Relaxed structures from a DFT study of Os on Zr's site in ZrO2 (P21/c)

They can include metastable forms and reference structures, such as a clean host or a free molecule. Learned potentials proposed many of the starting structures, and made any amorphous part.

A periodic cell (O96OsZr47, charge +1, net moment 3 μB), relaxed in HSE06:
144
Lattice="-4.2653 -10.3944 -5.2491 4.2653 -10.3944 5.2491 -11.1837 5.1972 5.2491" pbc="T T T"
Zr -3.364 -10.243 -3.729
O -4.926 -9.055 -2.784
O -4.478 -6.515 -2.498
O -4.494 -11.712 -2.441
O -7.748 -9.48 -1.851
O -2.575 -4.252 -1.865
O -2.599 -14.708 -1.83
O -2.608 -9.514 -1.832
Zr -6.058 -10.61 -1.512
Zr -6.041 -5.409 -1.514
Zr -3.804 -13.22 -1.087
Zr -8.949 -8.011 -1.098
Zr -3.801 -8.024 -1.118
O -2.108 -17.313 -0.79
O -7.264 -12.078 -0.77
O -2.092 -12.116 -0.787
O -12.399 -6.898 -0.779
O -7.248 -6.887 -0.781
O -2.109 -6.883 -0.794
O -0.26 -19.753 -0.24
O -0.214 -14.357 -0.119
O -5.378 -14.334 -0.113
O -10.51 -9.128 -0.125
O -5.368 -9.122 -0.131
O -0.252 -9.131 -0.128
O -0.229 -3.964 -0.115
O -10.542 -3.937 -0.121
O -5.344 -3.903 -0.144
O -4.925 -11.663 0.147
O -10.064 -6.463 0.118
O -4.921 -6.441 0.127
O -3.006 -3.449 0.717
O -3.044 -13.898 0.797
O -8.183 -8.705 0.785
O -3.047 -8.684 0.784
O -13.406 -3.503 0.781
O -8.191 -3.504 0.779
Zr -1.374 -17.975 1.111
Zr -6.489 -12.773 1.106
Zr -1.347 -12.782 1.098
Zr -11.625 -7.596 1.095
Zr -6.482 -7.568 1.103
Zr -1.359 -7.554 1.094
Zr -11.665 -2.389 1.092
Zr -6.489 -2.374 1.09
Zr -1.285 -2.349 1.123
Zr -4.256 -15.372 1.537
Zr 0.892 -15.386 1.525
Zr -9.389 -10.183 1.519
Zr -4.248 -10.171 1.524
Zr 0.819 -10.153 1.471
Zr -9.4 -4.982 1.524
Zr 0.902 -4.981 1.526
Zr -4.233 -4.938 1.5
Zr -4.243 0.213 1.525
O -2.545 -16.503 1.844
O -7.698 -11.308 1.85
O -2.526 -11.284 1.833
O -12.81 -6.103 1.845
O -7.696 -6.102 1.846
O -2.543 -6.065 1.823
O -7.696 -0.902 1.833
O -2.538 -0.898 1.84
O -5.825 -14.262 2.508
O -0.654 -14.239 2.509
O -10.962 -9.089 2.503
O -5.816 -9.061 2.506
O -0.643 -9.042 2.506
O -10.976 -3.866 2.499
O -5.816 -3.858 2.488
O -0.653 -3.843 2.509
O -5.819 1.334 2.5
O -5.376 -16.922 2.742
O -10.519 -11.783 2.731
O -0.188 -11.702 2.738
O -10.496 -6.549 2.747
O -10.526 -1.331 2.742
O -5.363 -1.329 2.735
O -5.362 -11.729 2.756
O -5.358 -6.518 2.757
O -0.232 -6.515 2.751
O -8.659 -14.688 3.38
O -3.486 -14.691 3.409
O -8.636 -9.505 3.415
O -3.479 -9.485 3.405
O 1.687 -9.489 3.405
O -8.639 -4.295 3.405
O -3.472 -4.256 3.375
O -8.636 0.902 3.406
Zr -6.94 -15.82 3.728
Zr -12.08 -10.636 3.715
Zr -6.938 -10.63 3.73
Zr -1.788 -10.613 3.728
Zr -12.087 -5.43 3.71
Zr -6.938 -5.418 3.722
Zr -1.796 -5.399 3.72
Zr -12.079 -0.218 3.724
Zr -6.939 -0.204 3.716
Zr 0.491 -13.182 4.125
Zr -9.837 -8.028 4.143
Zr -4.69 -8.014 4.145
Zr -9.853 -2.817 4.137
Zr -4.697 -2.806 4.142
Zr -9.859 -13.251 4.155
Zr -4.698 -13.216 4.155
Zr 0.426 -7.973 4.171
Zr -9.859 2.392 4.199
O 2.308 -11.929 4.397
O -8.158 -12.117 4.459
O -2.988 -12.088 4.459
O -8.139 -6.892 4.482
O -2.993 -6.877 4.463
O -8.151 -1.697 4.457
O -6.274 -9.127 5.135
O -1.124 -9.124 5.123
O -6.258 -3.936 5.124
O -10.975 -11.72 5.371
O -5.825 -11.665 5.375
O -0.64 -11.652 5.354
O -10.954 -6.462 5.367
O -5.811 -6.479 5.411
O -0.65 -6.472 5.369
O -10.957 -1.281 5.372
O -5.816 -1.263 5.36
O -10.794 3.743 5.572
O -9.081 -8.685 6.04
O -3.93 -8.702 6.023
O 1.204 -8.693 6.021
O -9.099 -3.516 6.022
O -3.929 -3.514 6.022
O -9.027 1.634 6.026
Zr -7.369 -7.619 6.341
Zr -2.233 -7.587 6.349
Zr -7.402 -2.37 6.315
Zr -5.129 -10.177 6.784
Zr -5.119 -4.981 6.761
O -8.587 -11.291 7.079
O -8.589 -6.062 7.093
O -3.458 -6.12 7.096
O -8.593 -0.927 7.096
O -6.817 -3.919 7.74
O -6.687 -9.032 7.758
O -6.348 -6.452 8.103
Os -7.904 -5.315 8.747

A periodic cell (O96OsZr47, net moment 2 μB), relaxed in HSE06:
144
Lattice="-4.2653 -10.3944 -5.2491 4.2653 -10.3944 5.2491 -11.1837 5.1972 5.2491" pbc="T T T"
Zr -3.373 -10.221 -3.735
O -4.933 -9.057 -2.753
O -4.497 -11.707 -2.451
O -4.472 -6.526 -2.502
O -2.585 -4.285 -1.859
O -2.6 -14.697 -1.837
O -7.755 -9.485 -1.841
O -2.604 -9.505 -1.835
Zr -6.058 -10.61 -1.512
Zr -6.031 -5.404 -1.522
Zr -3.81 -13.215 -1.098
Zr -8.949 -8.009 -1.099
Zr -3.802 -8.023 -1.111
O -2.107 -17.299 -0.788
O -7.263 -12.085 -0.775
O -2.099 -12.106 -0.789
O -12.392 -6.901 -0.788
O -7.245 -6.885 -0.784
O -2.102 -6.893 -0.791
O -0.251 -19.648 -0.164
O -5.378 -14.33 -0.12
O -0.223 -14.346 -0.126
O -10.51 -9.129 -0.127
O -5.372 -9.124 -0.121
O -0.242 -9.133 -0.126
O -0.223 -3.963 -0.121
O -10.532 -3.937 -0.124
O -5.349 -3.908 -0.138
O -4.928 -11.661 0.143
O -10.063 -6.461 0.118
O -4.916 -6.447 0.124
O -3.014 -3.463 0.739
O -3.046 -13.894 0.79
O -8.185 -8.697 0.786
O -3.046 -8.689 0.788
O -13.372 -3.509 0.782
O -8.189 -3.501 0.781
Zr -1.349 -17.995 1.098
Zr -6.492 -12.777 1.105
Zr -1.346 -12.779 1.098
Zr -11.632 -7.587 1.093
Zr -6.483 -7.567 1.101
Zr -1.351 -7.562 1.096
Zr -11.658 -2.385 1.09
Zr -6.481 -2.377 1.086
Zr -1.301 -2.328 1.09
Zr -4.242 -15.376 1.531
Zr 0.894 -15.385 1.521
Zr -9.393 -10.181 1.52
Zr -4.252 -10.171 1.528
Zr 0.848 -10.168 1.49
Zr -9.398 -4.979 1.524
Zr 0.899 -4.972 1.522
Zr -4.236 -4.941 1.499
Zr -4.246 0.22 1.524
O -2.534 -16.496 1.837
O -7.695 -11.302 1.843
O -2.538 -11.288 1.834
O -12.812 -6.097 1.842
O -7.694 -6.098 1.842
O -2.542 -6.073 1.822
O -7.693 -0.898 1.829
O -2.544 -0.888 1.842
O -5.818 -14.261 2.504
O -0.65 -14.242 2.498
O -10.963 -9.076 2.5
O -5.818 -9.058 2.506
O -0.65 -9.047 2.505
O -10.969 -3.863 2.5
O -5.816 -3.858 2.491
O -0.656 -3.843 2.501
O -5.821 1.338 2.498
O -5.371 -16.921 2.74
O -10.515 -11.755 2.737
O -0.208 -11.704 2.738
O -10.496 -6.541 2.746
O -0.227 -6.519 2.749
O -10.518 -1.33 2.744
O -5.364 -1.329 2.737
O -5.365 -11.729 2.755
O -5.36 -6.521 2.754
O -8.646 -14.688 3.39
O -3.481 -14.69 3.408
O -8.635 -9.5 3.407
O -3.484 -9.486 3.408
O 1.682 -9.475 3.416
O -8.636 -4.296 3.407
O -3.478 -4.267 3.384
O -8.638 0.905 3.405
Zr -6.938 -15.816 3.723
Zr -12.082 -10.629 3.716
Zr -6.942 -10.629 3.733
Zr -1.786 -10.613 3.726
Zr -12.087 -5.426 3.711
Zr -6.936 -5.42 3.724
Zr -1.791 -5.4 3.715
Zr -12.077 -0.222 3.723
Zr -6.942 -0.204 3.714
Zr 0.531 -13.166 4.126
Zr -9.839 -8.027 4.141
Zr -4.696 -8.014 4.149
Zr -9.848 -2.819 4.142
Zr -4.698 -2.81 4.144
Zr -9.874 -13.257 4.16
Zr -4.693 -13.215 4.152
Zr 0.44 -7.984 4.164
Zr -9.867 2.405 4.187
O 2.273 -12.014 4.407
O -8.154 -12.108 4.461
O -2.988 -12.088 4.459
O -8.138 -6.897 4.472
O -2.992 -6.88 4.459
O -8.147 -1.697 4.456
O -6.268 -9.133 5.132
O -1.124 -9.121 5.122
O -6.259 -3.936 5.122
O -10.965 -11.698 5.369
O -5.815 -11.666 5.374
O -0.643 -11.647 5.358
O -10.957 -6.466 5.366
O -5.813 -6.475 5.405
O -0.652 -6.464 5.368
O -10.953 -1.28 5.373
O -5.813 -1.264 5.362
O -10.793 3.769 5.551
O -9.079 -8.71 6.023
O -3.929 -8.697 6.026
O 1.198 -8.68 6.035
O -9.088 -3.517 6.026
O -3.934 -3.509 6.028
O -9.032 1.645 6.023
Zr -2.231 -7.579 6.345
Zr -7.393 -2.368 6.329
Zr -7.387 -7.598 6.356
Zr -5.13 -10.172 6.782
Zr -5.136 -4.978 6.774
O -8.581 -11.296 7.082
O -8.635 -6.129 7.087
O -3.453 -6.111 7.091
O -8.592 -0.919 7.094
O -6.774 -3.871 7.745
O -6.693 -9.034 7.756
O -6.329 -6.457 8.074
Os -7.893 -5.307 8.749

A periodic cell (O96OsZr47, charge -1, net moment 1 μB), relaxed in HSE06:
144
Lattice="-4.2653 -10.3944 -5.2491 4.2653 -10.3944 5.2491 -11.1837 5.1972 5.2491" pbc="T T T"
Zr -3.378 -10.21 -3.736
O -4.939 -9.061 -2.736
O -4.496 -11.707 -2.461
O -4.472 -6.535 -2.503
O -2.603 -14.691 -1.836
O -7.762 -9.49 -1.83
O -2.604 -9.503 -1.832
O -2.6 -4.309 -1.844
Zr -6.058 -10.611 -1.511
Zr -6.028 -5.403 -1.526
Zr -3.814 -13.212 -1.102
Zr -8.952 -8.008 -1.095
Zr -3.804 -8.024 -1.105
O -2.102 -17.293 -0.784
O -7.262 -12.09 -0.776
O -2.102 -12.1 -0.787
O -12.383 -6.906 -0.793
O -7.243 -6.889 -0.786
O -2.099 -6.904 -0.792
O -0.241 -19.588 -0.114
O -5.381 -14.323 -0.124
O -0.227 -14.336 -0.124
O -10.513 -9.131 -0.123
O -5.379 -9.125 -0.115
O -0.234 -9.132 -0.119
O -0.227 -3.955 -0.124
O -10.527 -3.938 -0.123
O -5.362 -3.917 -0.125
O -4.93 -11.659 0.141
O -10.061 -6.462 0.124
O -4.914 -6.452 0.121
O -3.049 -13.891 0.789
O -8.191 -8.691 0.794
O -3.054 -8.69 0.793
O -13.349 -3.519 0.783
O -8.194 -3.498 0.789
O -3.027 -3.475 0.768
Zr -1.338 -18 1.094
Zr -6.499 -12.78 1.105
Zr -1.343 -12.777 1.102
Zr -11.64 -7.584 1.095
Zr -6.485 -7.569 1.099
Zr -1.348 -7.567 1.099
Zr -11.656 -2.385 1.091
Zr -6.482 -2.379 1.092
Zr -1.319 -2.321 1.068
Zr -4.239 -15.377 1.529
Zr 0.896 -15.38 1.524
Zr -9.399 -10.177 1.528
Zr -4.256 -10.174 1.533
Zr 0.871 -10.165 1.528
Zr -9.401 -4.979 1.528
Zr -4.242 -4.951 1.506
Zr 0.897 -4.964 1.52
Zr -4.249 0.224 1.525
O -2.532 -16.487 1.837
O -7.695 -11.293 1.842
O -2.55 -11.295 1.838
O -12.815 -6.096 1.844
O -7.693 -6.095 1.84
O -2.542 -6.077 1.823
O -7.694 -0.893 1.829
O -2.552 -0.885 1.853
O -5.812 -14.259 2.504
O -0.659 -14.251 2.495
O -10.964 -9.064 2.504
O -5.823 -9.057 2.509
O -0.69 -9.054 2.496
O -10.968 -3.863 2.505
O -5.819 -3.86 2.498
O -0.661 -3.845 2.499
O -5.823 1.34 2.502
O -5.36 -16.924 2.747
O -10.513 -11.732 2.747
O -0.221 -11.715 2.74
O -5.36 -6.526 2.744
O -0.223 -6.526 2.745
O -10.514 -1.334 2.747
O -5.369 -1.332 2.745
O -5.37 -11.73 2.758
O -10.497 -6.534 2.753
O -8.634 -14.69 3.398
O -3.482 -14.691 3.415
O -8.638 -9.497 3.415
O -3.494 -9.499 3.417
O 1.618 -9.482 3.424
O -8.636 -4.298 3.412
O -3.486 -4.284 3.399
O -8.644 0.907 3.407
Zr -6.937 -15.815 3.72
Zr -12.083 -10.625 3.724
Zr -6.947 -10.63 3.737
Zr -1.784 -10.613 3.728
Zr -12.084 -5.422 3.72
Zr -6.933 -5.421 3.725
Zr -1.784 -5.406 3.716
Zr -12.079 -0.222 3.725
Zr -6.946 -0.205 3.718
Zr 0.54 -13.159 4.145
Zr -9.884 -13.268 4.16
Zr -4.692 -13.216 4.153
Zr -9.838 -8.019 4.153
Zr -4.698 -8.015 4.15
Zr 0.455 -8.013 4.152
Zr -9.845 -2.82 4.151
Zr -4.697 -2.817 4.153
Zr -9.878 2.421 4.165
O 2.214 -12.049 4.438
O -2.987 -6.894 4.449
O -8.153 -12.108 4.462
O -2.99 -12.092 4.461
O -8.135 -6.899 4.47
O -8.144 -1.696 4.455
O -6.266 -9.136 5.135
O -1.128 -9.124 5.127
O -6.264 -3.938 5.123
O -10.957 -11.681 5.372
O -5.813 -11.666 5.376
O -0.657 -11.648 5.369
O -10.957 -6.464 5.374
O -5.806 -6.47 5.372
O -0.661 -6.451 5.373
O -10.953 -1.274 5.373
O -5.812 -1.263 5.37
O -10.807 3.796 5.521
O -9.08 -8.703 6.036
O -3.935 -8.687 6.034
O -9.082 -3.508 6.031
O -3.937 -3.499 6.035
O -9.04 1.658 6.027
O 1.193 -8.67 6.053
Zr -2.227 -7.572 6.344
Zr -7.385 -2.366 6.344
Zr -7.374 -7.582 6.368
Zr -5.134 -10.17 6.784
Zr -5.154 -4.989 6.787
O -8.579 -11.299 7.083
O -8.608 -6.122 7.079
O -3.424 -6.089 7.077
O -8.589 -0.909 7.094
O -6.733 -3.834 7.738
O -6.71 -9.052 7.758
O -6.217 -6.5 7.997
Os -7.854 -5.318 8.764

A periodic cell (O96OsZr47, charge +1, net moment 3 μB), relaxed in DD-r2SCAN (20.6% exact exchange):
144
Lattice="-4.2734 -10.3983 -5.2344 4.2734 -10.3983 5.2344 -11.1317 5.1992 5.2344" pbc="T T T"
Zr -3.373 -10.25 -3.718
O -4.933 -9.059 -2.766
O -4.468 -6.522 -2.497
O -4.486 -11.72 -2.441
O -2.618 -14.739 -1.802
O -7.752 -9.509 -1.824
O -2.626 -9.539 -1.806
O -2.591 -4.275 -1.84
Zr -6.047 -10.61 -1.506
Zr -6.03 -5.408 -1.51
Zr -3.801 -13.221 -1.082
Zr -8.931 -8.011 -1.094
Zr -3.799 -8.021 -1.112
O -2.088 -17.346 -0.808
O -7.231 -12.107 -0.784
O -2.074 -12.144 -0.804
O -12.352 -6.924 -0.797
O -7.215 -6.914 -0.797
O -2.091 -6.908 -0.809
O -0.276 -19.756 -0.227
O -0.224 -14.362 -0.111
O -5.372 -14.343 -0.105
O -10.49 -9.135 -0.118
O -5.363 -9.129 -0.122
O -0.261 -9.136 -0.12
O -0.238 -3.965 -0.108
O -10.522 -3.941 -0.113
O -5.339 -3.909 -0.135
O -4.904 -11.667 0.141
O -10.03 -6.464 0.113
O -4.9 -6.445 0.12
O -3.01 -3.436 0.734
O -3.051 -13.88 0.817
O -8.175 -8.686 0.805
O -3.054 -8.665 0.804
O -13.384 -3.481 0.799
O -8.183 -3.485 0.797
Zr -1.362 -17.992 1.106
Zr -6.467 -12.784 1.105
Zr -1.338 -12.793 1.097
Zr -11.589 -7.604 1.094
Zr -6.46 -7.578 1.101
Zr -1.351 -7.563 1.092
Zr -11.629 -2.395 1.091
Zr -6.467 -2.382 1.089
Zr -1.279 -2.354 1.12
Zr -4.239 -15.385 1.533
Zr 0.893 -15.396 1.52
Zr -9.361 -10.193 1.517
Zr -4.232 -10.181 1.522
Zr 0.82 -10.163 1.469
Zr -9.371 -4.989 1.521
Zr 0.901 -4.989 1.523
Zr -4.219 -4.948 1.498
Zr -4.229 0.207 1.523
O -2.514 -16.49 1.818
O -7.653 -11.289 1.827
O -2.496 -11.265 1.808
O -12.755 -6.082 1.82
O -7.653 -6.084 1.823
O -2.513 -6.047 1.8
O -7.652 -0.881 1.808
O -2.513 -0.882 1.821
O -5.807 -14.267 2.509
O -0.652 -14.245 2.509
O -10.931 -9.09 2.503
O -5.8 -9.063 2.507
O -0.639 -9.047 2.507
O -10.945 -3.866 2.5
O -5.799 -3.859 2.489
O -0.65 -3.844 2.509
O -5.802 1.335 2.5
O -5.344 -16.932 2.729
O -10.472 -11.788 2.719
O -5.33 -11.736 2.743
O -0.172 -11.711 2.726
O -10.452 -6.553 2.734
O -5.326 -6.523 2.744
O -0.215 -6.523 2.739
O -10.48 -1.334 2.73
O -5.333 -1.333 2.724
O -8.638 -14.717 3.393
O -3.48 -14.722 3.42
O -8.617 -9.531 3.428
O -3.475 -9.513 3.417
O 1.682 -9.514 3.414
O -8.62 -4.32 3.416
O -3.467 -4.281 3.387
O -8.617 0.877 3.417
Zr -6.905 -15.821 3.719
Zr -12.032 -10.634 3.706
Zr -6.904 -10.629 3.721
Zr -1.769 -10.614 3.719
Zr -12.041 -5.426 3.701
Zr -6.904 -5.414 3.713
Zr -1.775 -5.397 3.711
Zr -12.03 -0.213 3.715
Zr -6.905 -0.2 3.707
Zr -9.818 -13.25 4.144
Zr -4.671 -13.218 4.144
Zr 0.502 -13.184 4.117
Zr -9.797 -8.025 4.133
Zr -4.664 -8.013 4.135
Zr -9.812 -2.814 4.126
Zr -4.671 -2.803 4.133
Zr 0.439 -7.973 4.16
Zr -9.816 2.396 4.185
O -8.104 -12.144 4.428
O -2.947 -12.118 4.427
O 2.321 -11.951 4.374
O -2.953 -6.903 4.432
O -8.096 -1.721 4.427
O -8.087 -6.914 4.455
O -6.245 -9.134 5.128
O -1.109 -9.131 5.115
O -6.23 -3.941 5.119
O -0.614 -11.656 5.336
O -10.897 -6.462 5.346
O -0.622 -6.472 5.35
O -5.774 -1.263 5.342
O -10.917 -11.719 5.35
O -5.783 -11.669 5.355
O -5.769 -6.48 5.392
O -10.899 -1.279 5.352
O -10.745 3.754 5.541
O -9.052 -8.664 6.045
O -3.914 -8.684 6.028
O 1.207 -8.678 6.025
O -9.066 -3.499 6.025
O -3.915 -3.493 6.029
O -8.997 1.656 6.029
Zr -7.326 -7.625 6.328
Zr -2.202 -7.596 6.333
Zr -7.356 -2.377 6.3
Zr -5.084 -4.988 6.746
Zr -5.091 -10.187 6.764
O -8.519 -11.272 7.04
O -3.406 -6.1 7.058
O -8.526 -6.048 7.066
O -8.527 -0.905 7.058
O -6.647 -9.034 7.743
O -6.777 -3.916 7.73
O -6.294 -6.454 8.074
Os -7.851 -5.318 8.73

A periodic cell (O96OsZr47, net moment 2 μB), relaxed in DD-r2SCAN (20.6% exact exchange):
144
Lattice="-4.2734 -10.3983 -5.2344 4.2734 -10.3983 5.2344 -11.1317 5.1992 5.2344" pbc="T T T"
Zr -3.383 -10.23 -3.723
O -4.941 -9.062 -2.735
O -4.464 -6.534 -2.499
O -4.489 -11.716 -2.449
O -2.62 -14.728 -1.808
O -7.759 -9.514 -1.814
O -2.623 -9.533 -1.807
O -2.604 -4.31 -1.831
Zr -6.047 -10.611 -1.504
Zr -6.021 -5.404 -1.517
Zr -3.808 -13.216 -1.092
Zr -8.931 -8.009 -1.094
Zr -3.8 -8.023 -1.104
O -2.088 -17.333 -0.804
O -7.231 -12.115 -0.788
O -2.082 -12.136 -0.805
O -12.347 -6.928 -0.803
O -7.213 -6.913 -0.8
O -2.085 -6.92 -0.806
O -0.261 -19.656 -0.152
O -0.234 -14.353 -0.117
O -5.374 -14.339 -0.11
O -10.49 -9.137 -0.118
O -5.367 -9.132 -0.111
O -0.252 -9.14 -0.117
O -0.233 -3.966 -0.112
O -10.512 -3.942 -0.114
O -5.345 -3.915 -0.129
O -4.908 -11.666 0.139
O -10.029 -6.463 0.114
O -4.896 -6.45 0.119
O -3.054 -13.877 0.812
O -8.178 -8.679 0.806
O -3.054 -8.671 0.809
O -13.351 -3.487 0.803
O -8.182 -3.483 0.8
O -3.02 -3.449 0.758
Zr -1.34 -18.011 1.096
Zr -6.471 -12.788 1.105
Zr -1.339 -12.791 1.098
Zr -11.596 -7.597 1.093
Zr -6.462 -7.578 1.1
Zr -1.344 -7.572 1.096
Zr -11.622 -2.393 1.09
Zr -6.46 -2.386 1.086
Zr -1.296 -2.336 1.088
Zr -4.228 -15.389 1.529
Zr 0.894 -15.397 1.519
Zr -9.365 -10.191 1.518
Zr -4.238 -10.182 1.527
Zr 0.847 -10.178 1.488
Zr -9.37 -4.988 1.522
Zr -4.222 -4.952 1.498
Zr 0.898 -4.981 1.52
Zr -4.232 0.212 1.522
O -2.506 -16.483 1.813
O -7.651 -11.284 1.821
O -2.509 -11.27 1.811
O -12.756 -6.078 1.818
O -7.651 -6.08 1.821
O -2.513 -6.055 1.801
O -7.65 -0.878 1.806
O -2.519 -0.871 1.825
O -5.801 -14.267 2.506
O -0.649 -14.249 2.5
O -10.933 -9.078 2.501
O -5.802 -9.061 2.509
O -0.647 -9.052 2.507
O -10.938 -3.864 2.502
O -5.801 -3.86 2.493
O -0.655 -3.845 2.503
O -5.804 1.339 2.5
O -5.34 -16.932 2.729
O -10.469 -11.76 2.726
O -5.334 -11.737 2.744
O -0.193 -11.713 2.729
O -10.452 -6.547 2.734
O -5.329 -6.526 2.743
O -0.211 -6.527 2.738
O -10.473 -1.334 2.733
O -5.334 -1.335 2.727
O -8.626 -14.717 3.404
O -3.477 -14.721 3.421
O -8.616 -9.526 3.419
O -3.481 -9.515 3.422
O 1.676 -9.5 3.424
O -8.617 -4.322 3.418
O -3.474 -4.294 3.397
O -8.619 0.88 3.416
Zr -6.905 -15.819 3.716
Zr -12.035 -10.628 3.709
Zr -6.908 -10.629 3.724
Zr -1.768 -10.614 3.719
Zr -12.041 -5.424 3.703
Zr -6.903 -5.418 3.717
Zr -1.772 -5.399 3.708
Zr -12.03 -0.218 3.716
Zr -6.909 -0.202 3.707
Zr -4.668 -13.218 4.143
Zr 0.54 -13.169 4.119
Zr -9.8 -8.026 4.133
Zr -4.67 -8.014 4.141
Zr -9.808 -2.817 4.133
Zr -4.672 -2.808 4.136
Zr -9.833 -13.256 4.151
Zr 0.452 -7.985 4.154
Zr -9.826 2.408 4.175
O -8.099 -12.136 4.432
O -2.948 -12.119 4.428
O 2.289 -12.039 4.384
O -8.086 -6.92 4.445
O -2.953 -6.907 4.43
O -8.093 -1.721 4.427
O -6.24 -9.14 5.127
O -1.109 -9.13 5.116
O -6.232 -3.942 5.118
O -0.617 -11.652 5.341
O -10.901 -6.467 5.347
O -0.625 -6.466 5.349
O -5.772 -1.264 5.345
O -10.909 -11.699 5.35
O -5.773 -11.67 5.355
O -5.772 -6.477 5.387
O -10.896 -1.28 5.355
O -10.742 3.777 5.525
O -9.049 -8.693 6.027
O -3.914 -8.679 6.032
O 1.201 -8.665 6.039
O -9.055 -3.501 6.03
O -3.92 -3.489 6.035
O -9 1.664 6.027
Zr -7.343 -7.607 6.342
Zr -2.201 -7.588 6.331
Zr -7.348 -2.375 6.314
Zr -5.094 -10.184 6.764
Zr -5.1 -4.986 6.76
O -8.514 -11.278 7.045
O -8.575 -6.118 7.059
O -3.401 -6.092 7.055
O -8.527 -0.9 7.058
O -6.654 -9.038 7.743
O -6.732 -3.868 7.735
O -6.277 -6.462 8.048
Os -7.84 -5.31 8.729

A periodic cell (O96OsZr47, charge -1, net moment 1 μB), relaxed in DD-r2SCAN (20.6% exact exchange):
144
Lattice="-4.2734 -10.3983 -5.2344 4.2734 -10.3983 5.2344 -11.1317 5.1992 5.2344" pbc="T T T"
Zr -3.386 -10.218 -3.728
O -4.944 -9.065 -2.721
O -4.487 -11.716 -2.462
O -4.463 -6.542 -2.502
O -2.621 -14.721 -1.81
O -7.765 -9.52 -1.804
O -2.622 -9.531 -1.807
O -2.618 -4.334 -1.818
Zr -6.046 -10.612 -1.507
Zr -6.018 -5.403 -1.523
Zr -3.81 -13.213 -1.098
Zr -8.933 -8.009 -1.093
Zr -3.801 -8.023 -1.101
O -2.083 -17.324 -0.801
O -7.229 -12.119 -0.792
O -2.083 -12.129 -0.805
O -12.335 -6.933 -0.81
O -7.21 -6.917 -0.803
O -2.081 -6.931 -0.809
O -0.246 -19.594 -0.107
O -5.374 -14.332 -0.117
O -0.235 -14.344 -0.117
O -10.492 -9.138 -0.116
O -5.372 -9.133 -0.108
O -0.242 -9.138 -0.113
O -0.235 -3.958 -0.118
O -10.506 -3.943 -0.116
O -5.357 -3.923 -0.119
O -4.909 -11.663 0.133
O -10.026 -6.463 0.118
O -4.894 -6.455 0.114
O -3.056 -13.873 0.808
O -8.182 -8.672 0.811
O -3.06 -8.671 0.812
O -13.325 -3.497 0.803
O -8.186 -3.478 0.806
O -3.033 -3.459 0.784
Zr -1.329 -18.015 1.09
Zr -6.476 -12.792 1.103
Zr -1.335 -12.788 1.1
Zr -11.602 -7.592 1.092
Zr -6.462 -7.579 1.097
Zr -1.34 -7.578 1.096
Zr -11.618 -2.392 1.089
Zr -6.46 -2.387 1.089
Zr -1.312 -2.329 1.065
Zr -4.223 -15.39 1.524
Zr 0.897 -15.392 1.52
Zr -9.369 -10.187 1.524
Zr -4.24 -10.185 1.529
Zr 0.873 -10.175 1.525
Zr -9.371 -4.987 1.523
Zr -4.226 -4.961 1.503
Zr 0.897 -4.974 1.517
Zr -4.233 0.217 1.52
O -2.502 -16.473 1.811
O -7.65 -11.275 1.817
O -2.52 -11.276 1.812
O -12.758 -6.076 1.819
O -7.649 -6.076 1.815
O -2.512 -6.059 1.799
O -7.648 -0.873 1.804
O -2.524 -0.868 1.832
O -5.794 -14.264 2.503
O -0.656 -14.257 2.495
O -10.932 -9.066 2.503
O -5.805 -9.06 2.508
O -0.687 -9.058 2.496
O -10.935 -3.864 2.504
O -5.801 -3.862 2.498
O -0.658 -3.847 2.498
O -5.805 1.341 2.501
O -5.328 -16.934 2.733
O -10.465 -11.737 2.734
O -5.338 -11.738 2.743
O -0.206 -11.724 2.727
O -10.452 -6.54 2.739
O -5.328 -6.532 2.731
O -0.205 -6.533 2.732
O -10.467 -1.338 2.733
O -5.336 -1.336 2.732
O -8.612 -14.719 3.41
O -3.476 -14.723 3.426
O -8.617 -9.523 3.424
O -3.49 -9.527 3.428
O 1.612 -9.505 3.428
O -8.616 -4.324 3.42
O -3.481 -4.311 3.41
O -8.623 0.881 3.416
Zr -6.902 -15.818 3.71
Zr -12.034 -10.624 3.714
Zr -6.911 -10.629 3.726
Zr -1.766 -10.613 3.718
Zr -12.037 -5.42 3.71
Zr -6.898 -5.419 3.715
Zr -1.764 -5.404 3.706
Zr -12.03 -0.218 3.716
Zr -6.91 -0.203 3.708
Zr -9.84 -13.266 4.149
Zr -4.666 -13.217 4.141
Zr 0.547 -13.164 4.134
Zr -9.797 -8.017 4.142
Zr -4.67 -8.013 4.139
Zr 0.468 -8.014 4.14
Zr -9.803 -2.818 4.139
Zr -4.67 -2.814 4.142
Zr -9.833 2.422 4.151
O -8.097 -12.134 4.431
O -2.949 -12.122 4.428
O 2.23 -12.073 4.412
O -8.081 -6.923 4.441
O -2.946 -6.921 4.418
O -8.088 -1.72 4.423
O -6.236 -9.142 5.126
O -1.113 -9.132 5.119
O -6.234 -3.943 5.116
O -0.63 -11.653 5.349
O -5.768 -1.263 5.349
O -10.899 -11.682 5.351
O -5.768 -11.669 5.354
O -10.899 -6.466 5.353
O -5.763 -6.471 5.351
O -0.633 -6.453 5.351
O -10.895 -1.274 5.352
O -10.756 3.805 5.49
O -9.048 -8.686 6.038
O -3.918 -8.669 6.037
O -9.047 -3.492 6.031
O -3.92 -3.478 6.039
O -9.008 1.678 6.03
O 1.197 -8.655 6.055
Zr -2.196 -7.581 6.327
Zr -7.338 -2.374 6.327
Zr -7.327 -7.592 6.351
Zr -5.095 -10.181 6.764
Zr -5.116 -4.996 6.77
O -8.512 -11.281 7.044
O -8.544 -6.11 7.046
O -3.372 -6.069 7.037
O -8.523 -0.89 7.057
O -6.669 -9.057 7.743
O -6.688 -3.832 7.724
O -6.161 -6.511 7.968
Os -7.799 -5.325 8.743
